Relaxed crystal structures

Mg3BN3 (P63/mmc), relaxed in PBE:
{"group": "P6_3/mmc", "cell": {"a": 3.563, "c": 16.144}, "sites": [["B", "2a", 0, 0, 0], ["N", "4e", 0, 0, 0.0835], ["Mg", "2b", 0, 0, 0.25], ["Mg", "4f", "1/3", "2/3", 0.1225], ["N", "2c", "1/3", "2/3", 0.25]]}

Mg3(BO3)F3 (P63/m), relaxed in PBE:
{"group": "P6_3/m", "cell": {"a": 8.901, "c": 3.141}, "sites": [["B", "2c", "1/3", "2/3", 0.25], ["Mg", "6h", 0.3674, 0.0306, 0.25], ["O", "6h", 0.396, 0.551, 0.25], ["F", "6h", 0.2999, 0.2108, 0.25]]}

Mg5(BO3)2I4 (P2), relaxed in PBE:
{"group": "P2", "cell": {"a": 8.598, "b": 5.035, "c": 10.295, "beta": 98.94}, "sites": [["B", "1a", 0, 0, 0], ["B", "1c", 0.5, 0.4982, 0], ["O", "1a", 0, 0.2756, 0], ["O", "1c", 0.5, 0.7735, 0], ["O", "2e", 0.1373, 0.8608, -0.0087], ["O", "2e", 0.6402, 0.3598, 0.0087], ["Mg", "2e", 0.182, 0.5018, 0.0656], ["Mg", "2e", 0.6769, -0.0008, 0.0784], ["Mg", "1d", 0.5, 0.2471, 0.5], ["I", "2e", 0.2568, 0.5148, 0.3379], ["I", "2e", 0.7046, 1.0003, 0.3506]]}

Mg3(BO3)I3 (P21), relaxed in PBE:
{"group": "P2_1", "cell": {"a": 8.613, "b": 5.042, "c": 13.966, "beta": 102.71}, "sites": [["B", "2a", 0.2536, 0, 0.0079], ["O", "2a", 0.2489, 0.275, 0.009], ["O", "2a", 0.1159, 0.8545, 0.0057], ["O", "2a", 0.394, 0.8678, 0.0069], ["Mg", "2a", 0.0941, 0.4957, 0.058], ["Mg", "2a", 0.6112, 0.0077, 0.048], ["Mg", "2a", 0.9575, 0.2516, 0.3676], ["I", "2a", 0.1497, 0.5109, 0.2607], ["I", "2a", 0.6946, 0.9996, 0.252], ["I", "2a", 0.8009, 0.5051, 0.4963]]}

Mg3OI4 (Ima2), relaxed in PBE:
{"group": "Ima2", "cell": {"a": 15.983, "b": 13.211, "c": 6.299}, "sites": [["O", "4b", 0.25, 0.1514, 0], ["Mg", "4b", 0.25, 0.2368, 0.267], ["Mg", "8c", 0.1551, 0.0593, 0.9285], ["I", "8c", 0.1151, 0.1444, 0.5322], ["I", "4b", 0.25, 0.8861, 0.894], ["I", "4a", 0, 0, 0.0827]]}

Mg3OCl4 (Ima2), relaxed in PBE:
{"group": "Ima2", "cell": {"a": 13.91, "b": 12.097, "c": 5.846}, "sites": [["O", "4b", 0.25, 0.1416, 0], ["Mg", "4b", 0.25, 0.223, 0.2921], ["Mg", "8c", 0.1452, 0.0457, 0.886], ["Cl", "8c", 0.1169, 0.1483, 0.5404], ["Cl", "4b", 0.25, 0.8952, 0.8096], ["Cl", "4a", 0, 0, 0.0687]]}

Mg3(BO3)I3 (P-1), relaxed in PBE:
{"group": "P-1", "cell": {"a": 8.789, "b": 5.025, "c": 14.099, "alpha": 90.6, "beta": 103.86, "gamma": 89.51}, "sites": [["B", "2i", 0.2529, 0.3183, 0.0091], ["O", "2i", 0.2505, 0.5942, 0.0126], ["O", "2i", 0.1206, 0.1759, 0.0137], ["O", "2i", 0.3864, 0.1845, -0.0003], ["Mg", "2i", 0.099, 0.8093, 0.0615], ["Mg", "2i", 0.6154, 0.1908, 0.0485], ["Mg", "2i", 0.9526, -0.0003, 0.3635], ["I", "2i", 0.1331, 0.7162, 0.2583], ["I", "2i", 0.6948, 0.2658, 0.2497], ["I", "2i", 0.8088, 0.7618, 0.4965]]}

MgSeO4 (Cmcm), relaxed in PBE:
{"group": "Cmcm", "cell": {"a": 5.496, "b": 8.342, "c": 6.682}, "sites": [["Mg", "4a", 0, 0, 0], ["Se", "4c", 0, 0.3489, 0.25], ["O", "8f", 0, 0.2421, 0.0436], ["O", "8g", 0.2481, 0.4686, 0.25]]}
